Relaxed crystal structures

Ho2OCl3 (C2/m), relaxed in r2SCAN+rVV10:
{"group": "C2/m", "cell": {"a": 15.004, "b": 3.843, "c": 10.029, "beta": 118.53}, "sites": [["Ho", "4i", 0.0857, 0, 0.4503], ["Ho", "4i", 0.3661, 0, 0.2116], ["O", "4i", 0.0842, 0, 0.6722], ["Cl", "4i", 0.1613, 0, 0.0144], ["Cl", "4i", 0.2693, 0, 0.3849], ["Cl", "4i", 0.4496, 0, 0.7685]]}

HoOCl (P4/nmm), relaxed in r2SCAN+rVV10:
{"group": "P4/nmm", "origin": 2, "cell": {"a": 3.843, "c": 6.6}, "sites": [["Ho", "2c", 0.25, 0.25, 0.1683], ["O", "2a", 0.75, 0.25, 0], ["Cl", "2c", 0.25, 0.25, 0.6291]]}

Si2O3Cl2 (I213), relaxed in r2SCAN+rVV10:
{"group": "I2_13", "cell": {"a": 8.5}, "sites": [["Si", "8a", 0.1531, 0.1531, 0.1531], ["O", "12b", 0.0983, 0, 0.25], ["Cl", "8a", 0.2905, 0.2905, 0.2905]]}

Si2O3Cl2 (C2), relaxed in r2SCAN+rVV10:
{"group": "I2", "cell": {"a": 8.423, "b": 8.309, "c": 8.247, "beta": 103.9}, "sites": [["Si", "4c", 0.9414, 0.1531, 0.1705], ["Si", "4c", 0.8863, 0.8223, 0.3207], ["Cl", "4c", 0.1337, 0.2171, 0.359], ["Cl", "4c", -0.017, 0.6307, 0.2269], ["O", "4c", 0.8794, -0.0259, 0.1983], ["O", "4c", 0.7943, 0.2786, 0.1612], ["O", "2a", 0, 0.1594, 0], ["O", "2b", 0, 0.8689, 0.5]]}

Si2O3Cl2 (I-42d), relaxed in r2SCAN+rVV10:
{"group": "I-42d", "cell": {"a": 8.425, "c": 16.157}, "sites": [["Si", "16e", 0.0859, 0.2247, 0.0306], ["O", "16e", 0.1981, 0.0691, 0.0265], ["O", "8d", 0.0297, 0.25, 0.125], ["Cl", "16e", 0.207, 0.4161, 0.9906]]}

Si2O3Cl2 (C2), relaxed in r2SCAN+rVV10:
{"group": "C2", "cell": {"a": 17.323, "b": 8.375, "c": 8.311, "beta": 116.98}, "sites": [["Si", "4c", 0.0908, 0, 0.1698], ["Si", "4c", 0.0989, 0.7948, 0.6168], ["Si", "4c", 0.1441, 0.6596, 0.3356], ["Si", "4c", 0.1574, 0.1166, 0.5589], ["O", "2a", 0, 0.041, 0], ["O", "2b", 0, 0.8548, 0.5], ["O", "4c", 0.0964, 0.0937, 0.3447], ["O", "4c", 0.098, 0.8103, 0.2073], ["O", "4c", 0.1225, 0.6627, 0.5051], ["O", "4c", 0.162, 0.9478, 0.6587], ["O", "4c", 0.2471, 0.6689, 0.4072], ["Cl", "4c", 0.0988, 0.4548, 0.1979], ["Cl", "4c", 0.1093, 0.2864, 0.6595], ["Cl", "4c", 0.1111, 0.6943, 0.8477], ["Cl", "4c", 0.1884, 0.0711, 0.1167]]}

Si2O3Cl2 (R-3), relaxed in r2SCAN+rVV10:
{"group": "R-3", "cell": {"a": 17.484, "c": 9.879}, "sites": [["Si", "18f", 0.5244, 0.8977, 0.0158], ["Si", "18f", 0.4819, 0.9959, 0.2262], ["O", "18f", 0.5351, 0.9548, 0.1503], ["O", "18f", 0.5532, 0.9604, 0.8838], ["O", "18f", 0.586, 0.8544, 0.028], ["Cl", "18f", 0.3959, 0.8022, -0.0044], ["Cl", "18f", 0.5642, 0.0869, 0.36]]}

Si2O3Cl2 (R-3), relaxed in r2SCAN+rVV10:
{"group": "R-3", "cell": {"a": 21.656, "c": 5.903}, "sites": [["Si", "18f", 0.6024, 1.0005, 0.9965], ["Si", "18f", 0.552, 0.0944, 0.2247], ["O", "18f", 0.6234, 0.9504, 0.137], ["O", "18f", 0.4736, 0.049, 0.1211], ["O", "18f", 0.5984, 0.0572, 0.1653], ["Cl", "18f", 0.5458, 0.0994, 0.5667], ["Cl", "18f", 0.5992, 0.1944, 0.0984]]}
